Relaxed structures from a DFT study of Ir on Rh's site at the coherent twin boundary on (111) in Rh (Fm-3m)

They can include metastable forms and reference structures, such as a clean host or a free molecule. Learned potentials proposed many of the starting structures, and made any amorphous part.

A guest at one site (IrRh191), relaxed in r2SCAN:
192
Lattice="8.0634 -4.6554 0 0 9.3109 0 0 0 35.1183" pbc="T T T"
Rh 4.032 -2.328 -0.002
Rh 6.721 -2.331 -0.002
Ir 0 0 -0.002
Rh 2.684 0 -0.002
Rh 5.376 0 -0.002
Rh 1.342 2.325 -0.002
Rh 4.032 2.328 -0.002
Rh 6.721 2.331 -0.002
Rh 0 4.655 -0.002
Rh 2.688 4.655 -0.002
Rh 5.379 4.655 -0.002
Rh 1.342 6.986 -0.002
Rh 5.37 -3.101 2.198
Rh 1.342 -0.775 2.19
Rh 4.032 -0.775 2.193
Rh 6.719 -0.776 2.193
Rh 0 1.549 2.19
Rh 2.693 1.555 2.198
Rh 5.376 1.552 2.193
Rh 1.344 3.879 2.193
Rh 4.032 3.88 2.193
Rh 6.722 3.881 2.19
Rh 0 6.201 2.198
Rh 2.687 6.207 2.193
Rh 6.72 -3.88 4.39
Rh 2.689 -1.553 4.392
Rh 5.376 -1.552 4.391
Rh 1.344 0.776 4.39
Rh 4.032 0.776 4.391
Rh 6.72 0.776 4.391
Rh 0 3.105 4.392
Rh 2.688 3.104 4.391
Rh 5.374 3.103 4.392
Rh 1.344 5.431 4.391
Rh 4.032 5.431 4.391
Rh 0 7.759 4.39
Rh 4.033 -2.328 6.58
Rh 6.72 -2.328 6.578
Rh 0 0 6.578
Rh 2.688 0 6.578
Rh 5.376 0 6.578
Rh 1.343 2.328 6.578
Rh 4.031 2.327 6.58
Rh 6.719 2.328 6.578
Rh 0 4.657 6.58
Rh 2.688 4.655 6.578
Rh 5.376 4.655 6.578
Rh 1.344 6.984 6.578
Rh 5.375 -3.103 8.777
Rh 1.344 -0.776 8.778
Rh 4.032 -0.776 8.779
Rh 6.72 -0.776 8.779
Rh 0 1.552 8.778
Rh 2.688 1.552 8.777
Rh 5.376 1.552 8.779
Rh 1.344 3.879 8.779
Rh 4.032 3.88 8.779
Rh 6.72 3.88 8.778
Rh 0 6.207 8.777
Rh 2.688 6.207 8.779
Rh 4.032 -2.328 10.978
Rh 6.719 -2.328 10.978
Rh 0 0 10.978
Rh 2.688 0 10.978
Rh 5.376 0 10.978
Rh 1.344 2.328 10.978
Rh 4.032 2.328 10.978
Rh 6.72 2.328 10.978
Rh 0 4.655 10.978
Rh 2.688 4.655 10.978
Rh 5.376 4.656 10.978
Rh 1.344 6.983 10.978
Rh 6.72 -3.88 13.165
Rh 2.688 -1.552 13.166
Rh 5.376 -1.552 13.165
Rh 1.344 0.776 13.165
Rh 4.032 0.776 13.165
Rh 6.72 0.776 13.165
Rh 0 3.104 13.166
Rh 2.688 3.104 13.165
Rh 5.376 3.104 13.166
Rh 1.344 5.431 13.165
Rh 4.032 5.431 13.165
Rh 0 7.759 13.165
Rh 5.376 -3.104 15.362
Rh 1.344 -0.776 15.362
Rh 4.032 -0.776 15.362
Rh 6.719 -0.776 15.362
Rh 0 1.552 15.362
Rh 2.688 1.552 15.362
Rh 5.376 1.552 15.362
Rh 1.344 3.88 15.362
Rh 4.032 3.88 15.362
Rh 6.72 3.88 15.362
Rh 0 6.207 15.362
Rh 2.688 6.207 15.362
Rh 4.032 -2.328 17.557
Rh 6.72 -2.328 17.557
Rh 0 0 17.557
Rh 2.688 0 17.557
Rh 5.376 0 17.557
Rh 1.344 2.328 17.557
Rh 4.032 2.328 17.557
Rh 6.72 2.328 17.557
Rh 0 4.655 17.557
Rh 2.688 4.655 17.557
Rh 5.376 4.655 17.557
Rh 1.344 6.983 17.557
Rh 6.72 -3.88 19.752
Rh 2.688 -1.552 19.752
Rh 5.376 -1.552 19.752
Rh 1.344 0.776 19.752
Rh 4.032 0.776 19.752
Rh 6.719 0.776 19.752
Rh 0 3.104 19.752
Rh 2.688 3.104 19.752
Rh 5.376 3.104 19.752
Rh 1.344 5.431 19.752
Rh 4.032 5.431 19.752
Rh 0 7.759 19.752
Rh 5.376 -3.104 21.948
Rh 1.344 -0.776 21.949
Rh 4.032 -0.776 21.948
Rh 6.72 -0.776 21.948
Rh 0 1.552 21.949
Rh 2.688 1.552 21.948
Rh 5.376 1.552 21.948
Rh 1.344 3.88 21.948
Rh 4.032 3.88 21.948
Rh 6.72 3.88 21.949
Rh 0 6.207 21.948
Rh 2.688 6.207 21.948
Rh 4.032 -2.328 24.135
Rh 6.72 -2.328 24.136
Rh 0 0 24.136
Rh 2.688 0 24.136
Rh 5.376 0 24.135
Rh 1.344 2.328 24.136
Rh 4.032 2.328 24.135
Rh 6.719 2.328 24.136
Rh 0 4.656 24.135
Rh 2.688 4.655 24.135
Rh 5.376 4.655 24.136
Rh 1.344 6.983 24.136
Rh 6.72 -3.88 26.336
Rh 2.688 -1.552 26.336
Rh 5.376 -1.552 26.335
Rh 1.344 0.776 26.336
Rh 4.032 0.776 26.335
Rh 6.72 0.776 26.335
Rh 0 3.104 26.336
Rh 2.688 3.104 26.335
Rh 5.375 3.103 26.336
Rh 1.344 5.431 26.335
Rh 4.032 5.431 26.335
Rh 0 7.759 26.336
Rh 4.031 -2.327 28.534
Rh 6.719 -2.328 28.536
Rh 0 0 28.536
Rh 2.688 0 28.536
Rh 5.376 0 28.536
Rh 1.344 2.327 28.536
Rh 4.033 2.328 28.534
Rh 6.72 2.328 28.536
Rh 0 4.654 28.534
Rh 2.688 4.655 28.536
Rh 5.376 4.656 28.536
Rh 1.343 6.983 28.536
Rh 5.374 -3.103 30.721
Rh 1.344 -0.776 30.724
Rh 4.032 -0.776 30.723
Rh 6.72 -0.776 30.723
Rh 0 1.552 30.724
Rh 2.689 1.553 30.721
Rh 5.376 1.552 30.723
Rh 1.344 3.88 30.723
Rh 4.032 3.879 30.723
Rh 6.72 3.88 30.724
Rh 0 6.206 30.721
Rh 2.688 6.207 30.723
Rh 6.722 -3.881 32.924
Rh 2.693 -1.555 32.916
Rh 5.376 -1.552 32.92
Rh 1.342 0.775 32.924
Rh 4.032 0.775 32.92
Rh 6.719 0.776 32.92
Rh 0 3.11 32.916
Rh 2.687 3.104 32.92
Rh 5.37 3.101 32.916
Rh 1.344 5.432 32.92
Rh 4.032 5.431 32.92
Rh 0 7.762 32.924
